Relaxed structures: CuPd(110) on La2O3(0001) (A-type sesquioxide structure)

The metal film is strained to fit the substrate, and the learned potential PET-MAD placed it. DFT then relaxed the substrate's upper half and the film's two nearest planes, with the rest of the film rigid.

The substrate's slab alone (32 La and 48 O atoms), relaxed in r2SCAN+rVV10:
80
Lattice="-9.8216 -3.4023 0 1.9643 -10.207 0 0 0 29.8147" pbc="T T F"
O -7.852 -11.337 5.5
O -3.923 -11.337 5.5
O -5.887 -7.935 5.5
O -1.959 -7.935 5.5
O -7.852 -4.532 5.5
O -3.923 -4.532 5.5
O 0.005 -4.532 5.5
O -1.959 -1.13 5.5
La -5.876 -12.463 6.103
La -7.84 -9.06 6.103
La -3.911 -9.06 6.103
La 0.017 -9.06 6.103
La -5.875 -5.658 6.103
La -1.947 -5.658 6.103
La -3.911 -2.256 6.103
La 0.017 -2.256 6.103
O -5.912 -10.221 7.606
O -1.983 -10.222 7.606
O -7.876 -6.819 7.606
O -3.948 -6.819 7.606
O -0.019 -6.819 7.606
O -5.912 -3.417 7.606
O -1.983 -3.417 7.606
O -0.019 -0.014 7.606
La -7.853 -11.338 9.084
La -3.925 -11.338 9.084
La -5.889 -7.936 9.084
La -1.96 -7.936 9.084
La -7.853 -4.533 9.084
La -3.925 -4.534 9.084
La 0.004 -4.534 9.084
La -1.96 -1.131 9.084
O -5.893 -12.475 9.743
O -7.857 -9.073 9.743
O -3.929 -9.073 9.743
O 0 -9.073 9.743
O -5.893 -5.67 9.743
O -1.964 -5.67 9.743
O -3.929 -2.268 9.743
O 0 -2.268 9.743
O -7.857 -11.341 11.527
O -3.929 -11.341 11.527
O -5.893 -7.939 11.527
O -1.964 -7.939 11.527
O -7.857 -4.536 11.527
O -3.929 -4.536 11.527
O 0 -4.536 11.527
O -1.964 -1.134 11.527
La -5.892 -12.477 12.184
La -7.856 -9.075 12.184
La -3.928 -9.075 12.184
La 0.001 -9.075 12.184
La -5.892 -5.673 12.184
La -1.963 -5.673 12.184
La -3.928 -2.27 12.184
La 0.001 -2.27 12.184
O -5.898 -10.2 13.665
O -1.969 -10.2 13.665
O 1.959 -10.2 13.665
O -7.862 -6.797 13.665
O -3.934 -6.797 13.665
O -0.005 -6.797 13.665
O -5.898 -3.395 13.665
O -1.969 -3.395 13.665
La -7.859 -11.353 15.169
La -3.93 -11.353 15.169
La -5.895 -7.951 15.169
La -1.966 -7.951 15.169
La -7.859 -4.549 15.169
La -3.93 -4.549 15.169
La -0.002 -4.549 15.169
La -1.966 -1.146 15.169
O -5.896 -12.481 15.774
O -7.86 -9.079 15.774
O -3.932 -9.079 15.774
O -0.003 -9.079 15.774
O -5.896 -5.677 15.774
O -1.968 -5.677 15.774
O -3.932 -2.274 15.774
O -0.003 -2.274 15.774

The strained film alone (32 Cu and 32 Pd atoms), relaxed in r2SCAN+rVV10:
64
Lattice="-9.8216 -3.4023 0 1.9643 -10.207 0 0 0 29.8147" pbc="T T F"
Pd -7.351 -11.85 18.231
Cu -4.895 -11 18.214
Pd -2.44 -10.149 18.231
Cu 0.016 -9.298 18.214
Pd -6.614 -8.873 18.231
Cu -4.158 -8.023 18.214
Pd -1.703 -7.172 18.231
Cu -8.333 -6.747 18.214
Cu 0.752 -6.322 18.214
Pd -5.877 -5.896 18.231
Cu -3.422 -5.046 18.214
Pd -0.967 -4.195 18.231
Cu -7.596 -3.77 18.214
Pd -5.141 -2.919 18.231
Cu -2.685 -2.069 18.214
Pd -0.23 -1.218 18.231
Cu -7.719 -13.338 20.231
Pd -5.263 -12.488 20.229
Cu -2.808 -11.637 20.231
Pd -0.353 -10.787 20.229
Cu -6.982 -10.361 20.231
Pd -4.527 -9.511 20.229
Cu -2.071 -8.66 20.231
Pd -8.701 -8.235 20.229
Pd 0.384 -7.81 20.229
Cu -6.246 -7.384 20.231
Pd -3.79 -6.534 20.229
Cu -1.335 -5.683 20.231
Pd -7.964 -5.258 20.229
Cu -5.509 -4.407 20.231
Pd -3.053 -3.557 20.229
Cu -0.598 -2.706 20.231
Pd -7.349 -11.849 22.258
Cu -4.894 -10.998 22.258
Pd -2.438 -10.148 22.258
Cu 0.017 -9.297 22.258
Pd -6.612 -8.872 22.258
Cu -4.157 -8.021 22.258
Pd -1.701 -7.171 22.258
Cu -8.331 -6.746 22.258
Cu 0.754 -6.32 22.258
Pd -5.876 -5.895 22.258
Cu -3.42 -5.044 22.258
Pd -0.965 -4.194 22.258
Cu -7.594 -3.769 22.258
Pd -5.139 -2.918 22.258
Cu -2.684 -2.067 22.258
Pd -0.228 -1.217 22.258
Cu -7.717 -13.338 24.355
Pd -5.262 -12.487 24.355
Cu -2.806 -11.636 24.355
Pd -0.351 -10.786 24.355
Cu -6.981 -10.361 24.355
Pd -4.525 -9.51 24.355
Cu -2.07 -8.659 24.355
Pd -8.699 -8.234 24.355
Pd 0.386 -7.809 24.355
Cu -6.244 -7.384 24.355
Pd -3.789 -6.533 24.355
Cu -1.333 -5.682 24.355
Pd -7.963 -5.257 24.355
Cu -5.507 -4.407 24.355
Pd -3.052 -3.556 24.355
Cu -0.596 -2.705 24.355
